Relaxed structures from a DFT study of off-center Ar on Ta's site in Ta (Im-3m)

They can include metastable forms and reference structures, such as a clean host or a free molecule. Learned potentials proposed many of the starting structures, and made any amorphous part.

A periodic cell (ArTa215), relaxed in r2SCAN:
216
Lattice="-9.9163 9.9163 9.9163 9.9163 -9.9163 9.9163 9.9163 9.9163 -9.9163" pbc="T T T"
Ta 8.184 11.583 -8.184
Ta 9.916 6.625 -6.626
Ta 6.615 9.911 -6.615
Ta 6.591 13.234 -6.591
Ta 9.916 9.903 -6.524
Ta 4.961 4.959 -4.961
Ta 8.269 4.962 -4.963
Ta 11.564 4.962 -4.963
Ta 4.957 8.269 -4.957
Ta 8.254 8.252 -4.952
Ta 11.578 8.252 -4.952
Ta 4.953 11.563 -4.953
Ta 8.253 11.575 -4.948
Ta 6.614 3.303 -3.305
Ta 9.916 3.305 -3.304
Ta 13.219 3.303 -3.305
Ta 3.302 6.609 -3.302
Ta 6.612 6.613 -3.307
Ta 9.916 6.611 -3.304
Ta 3.302 9.916 -3.302
Ta 6.609 9.916 -3.298
Ta 9.916 9.911 -3.295
Ta 3.301 13.223 -3.301
Ta 3.304 16.526 -3.304
Ta 1.656 4.966 -1.656
Ta 8.265 4.959 -1.653
Ta 11.568 4.959 -1.653
Ta 1.651 8.265 -1.651
Ta 4.958 8.262 -1.654
Ta 1.653 11.566 -1.653
Ta 8.262 11.568 -1.651
Ta 1.659 14.871 -1.659
Ta 4.96 4.956 -1.646
Ta 14.873 4.956 -1.646
Ta 8.265 8.263 -1.649
Ta 4.955 11.571 -1.65
Ta 1.637 18.17 -1.637
Ta 9.916 0.002 0
Ar 0 0.66 0
Ta 3.306 3.293 0
Ta 6.618 3.305 0
Ta 9.916 3.308 0
Ta 13.214 3.305 0
Ta 16.526 3.293 0
Ta 0 3.406 0
Ta 0 6.618 0
Ta 3.307 6.613 0
Ta 6.613 6.613 0
Ta 9.916 6.606 0
Ta 0 9.918 0
Ta 3.309 9.915 0
Ta 6.606 9.916 0
Ta 0 13.206 0
Ta 3.302 13.222 0
Ta 0 16.455 0
Ta 4.96 4.956 1.646
Ta 14.873 4.956 1.646
Ta 8.265 8.263 1.649
Ta 4.955 11.571 1.65
Ta -1.637 18.17 1.637
Ta 1.637 18.17 1.637
Ta 8.268 -1.653 1.652
Ta 11.565 -1.653 1.652
Ta 1.733 1.667 1.733
Ta 4.969 1.659 1.663
Ta 8.265 1.652 1.654
Ta 11.567 1.652 1.654
Ta 14.864 1.659 1.663
Ta -1.656 4.966 1.656
Ta 1.656 4.966 1.656
Ta 8.265 4.959 1.653
Ta 11.568 4.959 1.653
Ta -1.651 8.265 1.651
Ta 1.651 8.265 1.651
Ta 4.958 8.262 1.654
Ta -1.653 11.566 1.653
Ta 1.653 11.566 1.653
Ta 8.262 11.568 1.651
Ta -1.659 14.871 1.659
Ta 1.659 14.871 1.659
Ta 6.61 -3.304 3.304
Ta 9.916 -3.304 3.303
Ta 13.223 -3.304 3.304
Ta 3.302 -0.005 3.302
Ta 6.619 0 3.307
Ta 9.916 0 3.311
Ta 13.214 0 3.307
Ta 0 3.293 3.306
Ta 3.325 3.317 3.325
Ta 6.614 3.303 3.305
Ta 9.916 3.305 3.304
Ta 13.219 3.303 3.305
Ta -3.302 6.609 3.302
Ta 0 6.613 3.307
Ta 3.302 6.609 3.302
Ta 6.612 6.613 3.307
Ta 9.916 6.611 3.304
Ta -3.302 9.916 3.302
Ta 0 9.915 3.309
Ta 3.302 9.916 3.302
Ta 6.609 9.916 3.298
Ta 9.916 9.911 3.295
Ta -3.301 13.223 3.301
Ta 0 13.222 3.302
Ta 3.301 13.223 3.301
Ta -3.304 16.526 3.304
Ta 3.304 16.526 3.304
Ta 8.253 11.575 4.948
Ta 4.955 -4.957 4.955
Ta 8.263 -1.654 4.958
Ta 11.57 -1.654 4.958
Ta 4.959 -1.648 4.959
Ta 4.963 1.647 4.963
Ta 1.663 1.659 4.969
Ta 8.266 1.655 4.961
Ta 11.566 1.655 4.961
Ta -4.961 4.959 4.961
Ta -1.646 4.956 4.96
Ta 1.646 4.956 4.96
Ta 4.961 4.959 4.961
Ta 8.269 4.962 4.963
Ta 11.564 4.962 4.963
Ta -4.957 8.269 4.957
Ta -1.654 8.262 4.958
Ta 1.654 8.262 4.958
Ta 4.957 8.269 4.957
Ta 8.254 8.252 4.952
Ta 11.578 8.252 4.952
Ta -4.953 11.563 4.953
Ta -1.65 11.571 4.955
Ta 1.65 11.571 4.955
Ta 4.953 11.563 4.953
Ta 9.916 9.903 6.524
Ta 3.304 -3.304 6.61
Ta 6.614 -3.307 6.614
Ta 9.916 -3.303 6.61
Ta 3.307 0 6.619
Ta 6.615 0 6.615
Ta 9.916 -0.001 6.608
Ta -3.305 3.303 6.614
Ta 0 3.305 6.618
Ta 3.305 3.303 6.614
Ta 6.615 3.307 6.615
Ta 9.916 3.305 6.614
Ta -3.307 6.613 6.612
Ta 0 6.613 6.613
Ta 3.307 6.613 6.612
Ta 6.613 6.61 6.613
Ta 9.916 6.625 6.626
Ta -6.615 9.911 6.615
Ta -3.298 9.916 6.609
Ta 0 9.916 6.606
Ta 3.298 9.916 6.609
Ta 6.615 9.911 6.615
Ta -6.591 13.234 6.591
Ta 6.591 13.234 6.591
Ta -8.184 11.583 8.184
Ta 8.184 11.583 8.184
Ta 8.26 -4.95 8.26
Ta 1.652 -1.653 8.268
Ta 4.958 -1.654 8.263
Ta 8.265 -1.651 8.265
Ta 8.263 1.65 8.263
Ta 1.654 1.652 8.265
Ta 4.961 1.655 8.266
Ta -4.963 4.962 8.269
Ta -1.653 4.959 8.265
Ta 1.653 4.959 8.265
Ta 4.963 4.962 8.269
Ta 8.258 4.955 8.258
Ta -4.952 8.252 8.254
Ta -1.649 8.263 8.265
Ta 1.649 8.263 8.265
Ta 4.952 8.252 8.254
Ta 8.279 8.254 8.279
Ta -4.948 11.575 8.253
Ta -1.651 11.568 8.262
Ta 1.651 11.568 8.262
Ta 4.948 11.575 8.253
Ta 3.303 -3.304 9.916
Ta 6.61 -3.303 9.916
Ta 0 0.002 9.916
Ta 3.311 0 9.916
Ta 6.608 -0.001 9.916
Ta -3.304 3.305 9.916
Ta 0 3.308 9.916
Ta 3.304 3.305 9.916
Ta 6.614 3.305 9.916
Ta -6.626 6.625 9.916
Ta -3.304 6.611 9.916
Ta 0 6.606 9.916
Ta 3.304 6.611 9.916
Ta 6.626 6.625 9.916
Ta -6.524 9.903 9.916
Ta -3.295 9.911 9.916
Ta 3.295 9.911 9.916
Ta 6.524 9.903 9.916
Ta 1.652 -1.653 11.565
Ta 4.958 -1.654 11.57
Ta 1.654 1.652 11.567
Ta 4.961 1.655 11.566
Ta -4.963 4.962 11.564
Ta -1.653 4.959 11.568
Ta 1.653 4.959 11.568
Ta 4.963 4.962 11.564
Ta -4.952 8.252 11.578
Ta 4.952 8.252 11.578
Ta 3.304 -3.304 13.223
Ta 3.307 0 13.214
Ta -3.305 3.303 13.219
Ta 0 3.305 13.214
Ta 3.305 3.303 13.219
Ta 1.663 1.659 14.864
Ta -1.646 4.956 14.873
Ta 1.646 4.956 14.873
Ta 0 3.293 16.526
